Hexagonal Zn3TlPAs2 from first principles

This crystal was built from Zn3InPAs2 (P-6m2; itself a randomly generated crystal) by replacing In by Tl.

Method
The geometry is from r2SCAN (VASP, 450 eV cutoff) under symmetry constraints. Values from PBEsol (VASP) and the machine-learned potential PET-OMAD-S follow a separate relaxation.

Computing times, on virtual CPUs of a shared Intel Xeon server
Method | k-points | One run
r2SCAN (VASP) | 12×12×4 | not given
r2SCAN (GPAW) | 12×12×4 | 4.5 min on 8 CPUs
PBEsol (VASP) | 12×12×4 | not given
SCAN (VASP) | 12×12×4 | not given
PET-OMAD-S | n/a | under 1 s on 1 CPU
One run is the wall time to compute the 7-atom cell from scratch, at fixed geometry with those k-points, plus any analysis of its bands, orbitals and charges, which differs between methods.

A machine-learned potential finds that this structure, once disturbed, distorts and gains at least 12 meV per atom. The formation energy's elemental references include orthorhombic P. The density of states is a broadened average over interpolated bands, and can be 20% or more from the value at the Fermi level itself.

Structure
The crystal is hexagonal (P-6m2). Its primitive cell in fractional coordinates:
a, b, c = 3.953, 3.953, 11.211 Å; α, β, γ = 90°, 90°, 120°
P 0.6667 0.3333 0.5
Zn 0.6667 0.3333 0.2852
Zn 0.3333 0.6667 0.5
Zn 0.6667 0.3333 0.7148
As 0.3333 0.6667 0.1962
As 0.3333 0.6667 0.8038
Tl 0 0 0

Properties
Formation energy (eV/atom): r2SCAN gives −0.092, PBEsol gives −0.002, PET-OMAD-S gives −0.016
Volume per atom (Å³): r2SCAN gives 21.67, PBEsol gives 21.15, PET-OMAD-S gives 21.06
Density of states at E_F (states/eV per atom): r2SCAN gives 0.44, PBEsol gives 0.45

It has no band gap in r2SCAN.

Stability
At 0 K, PET-OMAD-S finds it unstable, with imaginary vibration at the zone centre (down to 53i cm⁻¹).